Relaxed crystal structures

BaHSCl (C2/m), relaxed in rev-vdW-DF2:
{"group": "C2/m", "cell": {"a": 10.437, "b": 5.012, "c": 8.661, "beta": 104.78}, "sites": [["Ba", "4i", 0.2012, 0, 0.2297], ["H", "4i", 0.4999, 0, 0.6227], ["S", "4i", 0.367, 0, 0.5997], ["Cl", "4i", 0.1225, 0, 0.8588]]}

BaHCl (P4/nmm), relaxed in rev-vdW-DF2:
{"group": "P4/nmm", "origin": 2, "cell": {"a": 4.366, "c": 7.182}, "sites": [["Ba", "2c", 0.25, 0.25, 0.208], ["H", "2a", 0.75, 0.25, 0], ["Cl", "2c", 0.25, 0.25, 0.6538]]}

BaHI (P4/nmm), relaxed in rev-vdW-DF2:
{"group": "P4/nmm", "origin": 2, "cell": {"a": 4.696, "c": 7.678}, "sites": [["Ba", "2c", 0.25, 0.25, 0.1734], ["H", "2a", 0.75, 0.25, 0], ["I", "2c", 0.25, 0.25, 0.6577]]}

LiBaH3 (Pm-3m), relaxed in rev-vdW-DF2:
{"group": "Pm-3m", "cell": {"a": 3.976}, "sites": [["Ba", "1a", 0, 0, 0], ["Li", "1b", 0.5, 0.5, 0.5], ["H", "3c", 0, 0.5, 0.5]]}

Ba2H3Cl (P-3m1), relaxed in rev-vdW-DF2:
{"group": "P-3m1", "cell": {"a": 4.401, "c": 7.201}, "sites": [["Ba", "2d", "1/3", "2/3", 0.2923], ["H", "2d", "1/3", "2/3", 0.6601], ["H", "1b", 0, 0, 0.5], ["Cl", "1a", 0, 0, 0]]}

KLiBaH4 (I4mm), relaxed in rev-vdW-DF2:
{"group": "I4mm", "cell": {"a": 3.977, "c": 13.82}, "sites": [["Li", "2a", 0, 0, 0], ["Ba", "2a", 0, 0, 0.651], ["K", "2a", 0, 0, 0.3802], ["H", "4b", 0, 0.5, 0.0261], ["H", "2a", 0, 0, 0.1813], ["H", "2a", 0, 0, 0.8497]]}

BaCaH2I2 (P4mm), relaxed in rev-vdW-DF2:
{"group": "P4mm", "cell": {"a": 4.308, "c": 8.408}, "sites": [["Ba", "1a", 0, 0, 0.186], ["Ca", "1b", 0.5, 0.5, 0.8715], ["H", "2c", 0.5, 0, 0.0098], ["I", "1b", 0.5, 0.5, 0.3782], ["I", "1a", 0, 0, 0.7045]]}

CsLiBaH4 (I4mm), relaxed in r2SCAN:
{"group": "I4mm", "cell": {"a": 4.115, "c": 15.839}, "sites": [["Li", "2a", 0, 0, 0], ["Ba", "2a", 0, 0, 0.6043], ["Cs", "2a", 0, 0, 0.3362], ["H", "4b", 0, 0.5, -0.0034], ["H", "2a", 0, 0, 0.1223], ["H", "2a", 0, 0, 0.7696]]}

RbNaBaH4 (I4mm), relaxed in r2SCAN:
{"group": "I4mm", "cell": {"a": 4.262, "c": 14.539}, "sites": [["Na", "2a", 0, 0, 0], ["Ba", "2a", 0, 0, 0.6439], ["Rb", "2a", 0, 0, 0.3715], ["H", "4b", 0, 0.5, 0.0302], ["H", "2a", 0, 0, 0.176], ["H", "2a", 0, 0, 0.8322]]}

KNaBaH4 (I4mm), relaxed in rev-vdW-DF2:
{"group": "I4mm", "cell": {"a": 4.187, "c": 14.269}, "sites": [["Na", "2a", 0, 0, 0], ["Ba", "2a", 0, 0, 0.6499], ["K", "2a", 0, 0, 0.3749], ["H", "4b", 0, 0.5, 0.033], ["H", "2a", 0, 0, 0.1856], ["H", "2a", 0, 0, 0.8378]]}

CsNaBaH4 (I4mm), relaxed in r2SCAN:
{"group": "I4mm", "cell": {"a": 4.334, "c": 14.976}, "sites": [["Na", "2a", 0, 0, 0], ["Ba", "2a", 0, 0, 0.6346], ["Cs", "2a", 0, 0, 0.3631], ["H", "4b", 0, 0.5, 0.0258], ["H", "2a", 0, 0, 0.1636], ["H", "2a", 0, 0, 0.8189]]}

NaBaH3 (Pm-3m), relaxed in r2SCAN:
{"group": "Pm-3m", "cell": {"a": 4.246}, "sites": [["Ba", "1a", 0, 0, 0], ["Na", "1b", 0.5, 0.5, 0.5], ["H", "3c", 0, 0.5, 0.5]]}

RbNaBaH4 (I4mm), relaxed in rev-vdW-DF2:
{"group": "I4mm", "cell": {"a": 4.238, "c": 14.505}, "sites": [["Na", "2a", 0, 0, 0], ["Ba", "2a", 0, 0, 0.645], ["Rb", "2a", 0, 0, 0.3712], ["H", "4b", 0, 0.5, 0.0312], ["H", "2a", 0, 0, 0.1773], ["H", "2a", 0, 0, 0.8326]]}

Na2BaH3Br (I4mm), relaxed in r2SCAN:
{"group": "I4mm", "cell": {"a": 4.167, "c": 16.304}, "sites": [["Na", "2a", 0, 0, 0], ["Ba", "2a", 0, 0, 0.6233], ["Na", "2a", 0, 0, 0.38], ["H", "4b", 0, 0.5, 0.0179], ["H", "2a", 0, 0, 0.1487], ["Br", "2a", 0, 0, 0.8256]]}

Na2BaH3Cl (I4mm), relaxed in rev-vdW-DF2:
{"group": "I4mm", "cell": {"a": 4.097, "c": 16.617}, "sites": [["Na", "2a", 0, 0, 0], ["Ba", "2a", 0, 0, 0.6379], ["Na", "2a", 0, 0, 0.3206], ["H", "4b", 0, 0.5, 0.0451], ["H", "2a", 0, 0, 0.1862], ["Cl", "2a", 0, 0, 0.8329]]}

Na2BaH3I (I4mm), relaxed in rev-vdW-DF2:
{"group": "I4mm", "cell": {"a": 4.217, "c": 17.186}, "sites": [["Na", "2a", 0, 0, 0], ["Ba", "2a", 0, 0, 0.6163], ["Na", "2a", 0, 0, 0.3935], ["H", "4b", 0, 0.5, 0.0147], ["H", "2a", 0, 0, 0.1374], ["I", "2a", 0, 0, 0.819]]}
